Relaxed structures from a DFT study of these cases:
- Ru (P63/mmc)
- pseudomorphic Ru on Ag(111)

They can include metastable forms and reference structures, such as a clean host or a free molecule. Learned potentials proposed many of the starting structures, and made any amorphous part.

Whole layers (Ag8Ru, net moment 1.7 μB), relaxed in r2SCAN+rVV10 with the first 2 atoms held:
9
Lattice="2.8829 0 0 1.4414 2.4966 0 0 0 38.5" pbc="T T F"
Ag 1.441 0.832 2
Ag 2.883 1.664 4.354
Ag 2.882 0 6.702
Ag 1.441 0.832 9.057
Ag 2.882 1.664 11.411
Ag 4.323 2.496 13.768
Ag 1.44 0.832 16.122
Ag 2.881 1.664 18.471
Ru 2.881 0 20.752

Whole layers (Ag8Ru, net moment 1.7 μB), relaxed in r2SCAN+rVV10 with the first 2 atoms held:
9
Lattice="2.8829 0 0 1.4414 2.4966 0 0 0 38.5" pbc="T T F"
Ag 1.441 0.832 2
Ag 2.883 1.664 4.354
Ag 1.441 2.496 6.703
Ag 1.441 0.831 9.058
Ag 2.883 1.662 11.412
Ag 1.442 2.493 13.77
Ag 1.442 0.828 16.123
Ag 2.883 1.66 18.479
Ru 1.442 0.828 20.766

Whole layers (Ag8Ru, net moment 1.4 μB), relaxed in PBEsol with the first 2 atoms held:
9
Lattice="2.8668 0 0 1.4334 2.4827 0 0 0 38.2848" pbc="T T F"
Ag 1.433 0.828 1.989
Ag 2.867 1.655 4.33
Ag 0 0 6.665
Ag 1.433 0.828 9.009
Ag 2.866 1.655 11.352
Ag 2.866 0 13.698
Ag 1.433 0.828 16.037
Ag 2.866 1.655 18.375
Ru 2.866 0 20.615

Whole layers (Ag8Ru, net moment 1.5 μB), relaxed in rev-vdW-DF2 with the first 2 atoms held:
9
Lattice="2.9051 0 0 1.4526 2.5159 0 0 0 38.7976" pbc="T T F"
Ag 1.453 0.839 2.015
Ag 2.905 1.677 4.388
Ag 0 0 6.755
Ag 1.452 0.839 9.13
Ag 2.905 1.677 11.504
Ag 2.905 0 13.881
Ag 1.452 0.838 16.253
Ag 2.904 1.677 18.621
Ru 2.904 0 20.887

Whole layers (Ag8Ru, net moment 1.6 μB), relaxed in RPBE with the first 2 atoms held:
9
Lattice="2.9775 0 0 1.4888 2.5786 0 0 0 39.7643" pbc="T T F"
Ag 1.489 0.86 2.066
Ag 2.978 1.719 4.497
Ag 0 0 6.921
Ag 1.489 0.86 9.352
Ag 2.978 1.719 11.784
Ag 0 0 14.222
Ag 1.489 0.86 16.655
Ag 2.978 1.719 19.084
Ru 0 0 21.38

Whole layers (Ag8Ru2), relaxed in r2SCAN+rVV10 with the first 2 atoms held:
10
Lattice="2.8829 0 0 1.4414 2.4966 0 0 0 38.5" pbc="T T F"
Ag 1.441 0.832 2
Ag 2.883 1.664 4.354
Ag 1.441 2.495 6.706
Ag 1.44 0.828 9.065
Ag 2.881 1.659 11.423
Ag 1.438 2.489 13.783
Ag 1.438 0.824 16.141
Ag 2.878 1.656 18.501
Ru 1.436 2.488 20.859
Ru 1.436 0.824 22.753

Whole layers (Ag8Ru2), relaxed in r2SCAN+rVV10 with the first 2 atoms held:
10
Lattice="2.8829 0 0 1.4414 2.4966 0 0 0 38.5" pbc="T T F"
Ag 1.441 0.832 2
Ag 2.883 1.664 4.354
Ag 0 0 6.706
Ag 1.441 0.832 9.065
Ag 2.883 1.664 11.424
Ag 0 0 13.784
Ag 1.441 0.832 16.14
Ag 2.883 1.664 18.497
Ru 0 0 20.827
Ru 2.883 1.664 22.719

Whole layers (Ag8Ru2), relaxed in PBEsol with the first 2 atoms held:
10
Lattice="2.8668 0 0 1.4334 2.4827 0 0 0 38.2848" pbc="T T F"
Ag 1.433 0.828 1.989
Ag 2.867 1.655 4.33
Ag 0.004 0.004 6.666
Ag 1.442 0.835 9.011
Ag 2.879 1.665 11.354
Ag 0.016 0.013 13.7
Ag 1.452 0.843 16.042
Ag 2.887 1.672 18.388
Ru 0.022 0.018 20.701
Ru 2.889 1.673 22.596

Whole layers (Ag8Ru2), relaxed in rev-vdW-DF2 with the first 2 atoms held:
10
Lattice="2.9051 0 0 1.4526 2.5159 0 0 0 38.7976" pbc="T T F"
Ag 1.453 0.839 2.015
Ag 2.905 1.677 4.388
Ag 0 0 6.756
Ag 1.453 0.839 9.131
Ag 2.905 1.677 11.507
Ag 0 0 13.884
Ag 1.453 0.839 16.257
Ag 2.905 1.677 18.633
Ru 0 0 20.967
Ru 2.905 1.677 22.866

Whole layers (Ag8Ru2), relaxed in RPBE with the first 2 atoms held:
10
Lattice="2.9775 0 0 1.4888 2.5786 0 0 0 39.7643" pbc="T T F"
Ag 1.489 0.86 2.066
Ag 2.978 1.719 4.497
Ag 0 0 6.923
Ag 1.489 0.859 9.356
Ag 2.978 1.719 11.791
Ag 0 0 14.229
Ag 1.489 0.859 16.664
Ag 2.978 1.719 19.104
Ru 0 0 21.473
Ru 2.977 1.719 23.358

Whole layers (Ag8Ru3), relaxed in r2SCAN+rVV10 with the first 2 atoms held:
11
Lattice="2.8829 0 0 1.4414 2.4966 0 0 0 38.5" pbc="T T F"
Ag 1.441 0.832 2
Ag 2.883 1.664 4.354
Ag 1.441 2.493 6.706
Ag 1.44 0.826 9.065
Ag 2.881 1.655 11.425
Ag 1.439 2.484 13.784
Ag 1.439 0.818 16.139
Ag 2.881 1.649 18.491
Ru 1.44 2.48 20.803
Ru 2.881 1.648 22.776
Ru 1.44 2.48 24.725

Whole layers (Ag8Ru3), relaxed in r2SCAN+rVV10 with the first 2 atoms held:
11
Lattice="2.8829 0 0 1.4414 2.4966 0 0 0 38.5" pbc="T T F"
Ag 1.441 0.832 2
Ag 2.883 1.664 4.354
Ag 1.442 2.496 6.706
Ag 1.442 0.83 9.065
Ag 2.884 1.661 11.422
Ag 1.442 2.492 13.783
Ag 1.443 0.826 16.142
Ag 2.885 1.656 18.493
Ru 1.444 2.487 20.801
Ru 2.885 1.654 22.831
Ru 1.444 0.822 24.829

Whole layers (Ag8Ru3), relaxed in PBEsol with the first 2 atoms held:
11
Lattice="2.8668 0 0 1.4334 2.4827 0 0 0 38.2848" pbc="T T F"
Ag 1.433 0.828 1.989
Ag 2.867 1.655 4.33
Ag 2.869 0.01 6.666
Ag 1.438 0.847 9.012
Ag 2.874 1.683 11.357
Ag 2.875 0.035 13.701
Ag 1.443 0.868 16.042
Ag 2.878 1.7 18.384
Ru 2.879 0.047 20.683
Ru 2.879 1.702 22.66
Ru 2.879 0.047 24.611

Whole layers (Ag8Ru3), relaxed in rev-vdW-DF2 with the first 2 atoms held:
11
Lattice="2.9051 0 0 1.4526 2.5159 0 0 0 38.7976" pbc="T T F"
Ag 1.453 0.839 2.015
Ag 2.905 1.677 4.388
Ag 2.906 0.003 6.756
Ag 1.454 0.846 9.132
Ag 2.907 1.688 11.508
Ag 2.907 0.013 13.885
Ag 1.455 0.854 16.258
Ag 2.907 1.695 18.63
Ru 2.908 0.02 20.949
Ru 2.908 1.697 22.929
Ru 2.908 0.02 24.885

Whole layers (Ag8Ru3), relaxed in RPBE with the first 2 atoms held:
11
Lattice="2.9775 0 0 1.4888 2.5786 0 0 0 39.7643" pbc="T T F"
Ag 1.489 0.86 2.066
Ag 2.978 1.719 4.497
Ag 0 0 6.922
Ag 1.489 0.86 9.356
Ag 2.978 1.72 11.793
Ag 2.978 0.002 14.232
Ag 1.489 0.861 16.666
Ag 2.978 1.721 19.1
Ru 2.978 0.002 21.45
Ru 2.978 1.721 23.42
Ru 2.978 0.002 25.363

Whole layers (Ag8Ru, net moment 1.6 μB), relaxed in r2SCAN+rVV10 with the first 2 atoms held:
9
Lattice="2.8829 0 0 1.4414 2.4966 0 0 0 38.5" pbc="T T F"
Ag 1.441 0.832 2
Ag 2.883 1.664 4.354
Ag 0.001 0 6.707
Ag 1.443 0.832 9.067
Ag 2.885 1.665 11.426
Ag 0.003 0.001 13.789
Ag 1.444 0.833 16.137
Ru 2.885 1.666 18.434
Ag 0.002 0.001 20.711

Whole layers (Ag8Ru, net moment 1.6 μB), relaxed in r2SCAN+rVV10 with the first 2 atoms held:
9
Lattice="2.8829 0 0 1.4414 2.4966 0 0 0 38.5" pbc="T T F"
Ag 1.441 0.832 2
Ag 2.883 1.664 4.354
Ag 1.441 2.496 6.706
Ag 1.441 0.831 9.065
Ag 2.883 1.662 11.424
Ag 1.441 2.493 13.787
Ag 1.441 0.828 16.136
Ru 2.883 1.659 18.432
Ag 1.441 0.826 20.711

Whole layers (Ag8Ru, net moment 1.3 μB), relaxed in PBEsol with the first 2 atoms held:
9
Lattice="2.8668 0 0 1.4334 2.4827 0 0 0 38.2848" pbc="T T F"
Ag 1.433 0.828 1.989
Ag 2.867 1.655 4.33
Ag 0 0 6.666
Ag 1.433 0.828 9.011
Ag 2.867 1.655 11.355
Ag 0 0 13.703
Ag 1.433 0.828 16.032
Ru 2.867 1.656 18.288
Ag 0 0 20.533

Whole layers (Ag8Ru, net moment 1.4 μB), relaxed in rev-vdW-DF2 with the first 2 atoms held:
9
Lattice="2.9051 0 0 1.4526 2.5159 0 0 0 38.7976" pbc="T T F"
Ag 1.453 0.839 2.015
Ag 2.905 1.677 4.388
Ag 0 0 6.757
Ag 1.453 0.839 9.135
Ag 2.906 1.678 11.513
Ag 0.001 0.001 13.895
Ag 1.454 0.839 16.257
Ru 2.907 1.678 18.536
Ag 0.001 0.001 20.808

Whole layers (Ag8Ru, net moment 1.5 μB), relaxed in RPBE with the first 2 atoms held:
9
Lattice="2.9775 0 0 1.4888 2.5786 0 0 0 39.7643" pbc="T T F"
Ag 1.489 0.86 2.066
Ag 2.978 1.719 4.497
Ag 0.001 0 6.924
Ag 1.49 0.86 9.36
Ag 2.98 1.72 11.798
Ag 0.003 0.001 14.245
Ag 1.492 0.861 16.672
Ru 2.981 1.721 18.987
Ag 0.003 0.002 21.283
